Relaxed structures: Ba0.5Sr0.5HfO3/La0.5Bi0.5In0.5Y0.5O3 on La0.5Bi0.5In0.5Y0.5O3(001)

Each layer is strained to the substrate's lattice, and an alloy is one ordered cell. In a superlattice, the layers' middles were held while the interfaces relaxed.

Bulk Ba0.5Sr0.5HfO3, strained in its (001) plane, started from a⁻a⁻c⁺ tilts (Ba0.5Sr0.5HfO3), relaxed in r2SCAN:
{"group": "P2_1/m", "cell": {"a": 5.901, "b": 8.222, "c": 5.901, "beta": 90.0}, "sites": [["Ba", "2e", 0.4968, 0.25, 0.0032], ["Hf", "2a", 0, 0, 0], ["Hf", "2d", 0.5, 0, 0.5], ["O", "2e", 0.0294, 0.75, 0.0408], ["O", "2e", 0.4584, 0.75, 0.4714], ["O", "4f", 0.2348, 0.0335, 0.2653], ["O", "4f", 0.2593, 0.0005, 0.7593], ["Sr", "2e", 0.0061, 0.75, 0.4935]]}

Bulk Ba0.5Sr0.5HfO3, strained in its (001) plane, started from a⁻a⁻c⁻ tilts (Ba0.5Sr0.5HfO3), relaxed in r2SCAN:
{"group": "P2/c", "cell": {"a": 5.901, "b": 5.901, "c": 8.221, "beta": 90.0}, "sites": [["Ba", "2f", 0.5, 0.4979, 0.25], ["Hf", "2c", 0, 0.5, 0], ["Hf", "2d", 0.5, 0, 0], ["O", "2e", 0, 0.4451, 0.75], ["O", "2f", 0.5, 0.0435, 0.75], ["O", "4g", 0.2465, 0.2467, 0.4749], ["O", "4g", 0.2468, 0.247, 0.0251], ["Sr", "2e", 0, 0.0009, 0.25]]}

A superlattice of the two layers (5 Ba, 6 Bi, 11 Hf, 6 In, 7 La, 72 O, 6 Sr and 7 Y atoms), relaxed in r2SCAN:
120
Lattice="5.901 0 0 0 5.901 0 0.0461 0.1688 49.7837" pbc="T T T"
O 4.124 1.052 0.092
O 4.923 4.074 0.315
O 0.248 0.2 2.026
O 2.578 2.852 2.105
Ba 2.945 5.861 2.089
Sr 0.035 2.841 2.215
O 4.465 4.363 3.852
O 4.402 1.448 4.048
Hf 2.933 2.938 4.12
Hf 5.896 5.876 4.111
O 1.457 4.415 4.215
O 1.409 1.507 4.401
Sr 5.868 2.984 6.187
O 3.212 3.097 6.177
O 5.695 5.687 6.168
Ba 2.935 5.91 6.175
O 1.385 1.565 7.946
O 4.371 1.42 8.226
Hf 2.95 2.95 8.222
O 1.53 4.481 8.218
Hf 5.901 5.901 8.222
O 4.516 4.336 8.498
O 0.174 0.241 10.277
O 2.705 2.782 10.277
Sr 0.036 2.912 10.277
Ba 2.969 5.882 10.277
O 4.516 4.336 12.057
O 4.371 1.42 12.329
Hf 2.95 2.95 12.333
O 1.53 4.481 12.337
Hf 5.901 5.901 12.333
O 1.385 1.565 12.608
Sr 5.865 2.989 14.388
O 3.196 3.119 14.388
O 5.727 5.66 14.388
Ba 2.932 5.92 14.388
O 1.4 1.539 16.177
Hf 2.931 2.953 16.448
O 1.499 4.449 16.359
O 4.395 1.446 16.522
Hf 5.904 5.879 16.451
O 4.486 4.351 16.71
Sr 5.897 2.863 18.433
O 0.268 0.139 18.505
O 2.602 2.885 18.508
Ba 2.965 5.878 18.497
O 4.622 4.268 20.206
O 4.355 1.374 20.316
Hf 3.018 2.992 20.56
Hf 5.89 5.93 20.581
O 1.42 1.566 20.891
O 1.673 4.597 20.869
O 3.477 2.794 22.535
Sr 0.069 3.169 22.581
O 5.329 5.72 22.552
La 2.909 0.265 22.663
O 1.246 1.698 24.122
O 1.846 4.797 24.203
Y 2.935 2.942 24.686
In 0.055 5.931 24.686
O 4.056 1.018 25.015
O 4.892 4.068 25.197
Bi 5.848 2.841 26.741
O 0.707 0.248 26.759
O 2.146 3.277 26.819
La 2.993 5.681 26.77
O 4.743 4.117 28.199
O 3.968 1.149 28.439
In 2.965 2.998 28.875
Y 5.913 5.952 28.871
O 1.938 4.836 29.299
O 1.176 1.885 29.518
La 2.934 0.313 30.949
O 3.779 2.734 30.934
Bi 0.101 3.182 30.989
O 5.222 5.706 31.007
O 1.088 1.89 32.48
O 1.877 4.899 32.613
Y 2.968 3.015 33.061
In 5.919 5.966 33.061
O 4.059 1.132 33.51
O 4.848 4.141 33.643
O 0.711 0.328 35.111
Bi 5.844 2.854 35.135
O 2.162 3.299 35.181
La 3 5.72 35.171
O 4.765 4.15 36.607
O 3.992 1.193 36.835
In 2.975 3.041 37.242
Y 5.926 5.992 37.242
O 1.959 4.889 37.649
O 1.186 1.932 37.877
La 2.951 0.363 39.313
O 3.788 2.783 39.303
Bi 0.106 3.229 39.349
O 5.24 5.754 39.373
O 1.109 1.941 40.834
O 1.896 4.95 40.966
Y 2.983 3.068 41.416
In 0.04 6.02 41.415
O 4.087 1.192 41.872
O 4.87 4.193 41.985
O 0.743 0.379 43.455
Bi 5.853 2.912 43.48
O 2.175 3.354 43.53
La 3.032 5.774 43.527
O 4.779 4.217 44.931
O 4.019 1.244 45.197
In 2.985 3.102 45.577
Y 0.066 6.044 45.573
O 1.987 4.952 45.999
O 1.23 1.965 46.261
La 2.977 0.455 47.648
O 3.803 2.879 47.598
O 5.331 5.807 47.718
Bi 0.112 3.259 47.774
O 1.159 1.888 49.243
O 1.817 5.005 49.355
Y 3.07 3.172 49.748
Hf 5.888 6.042 49.726
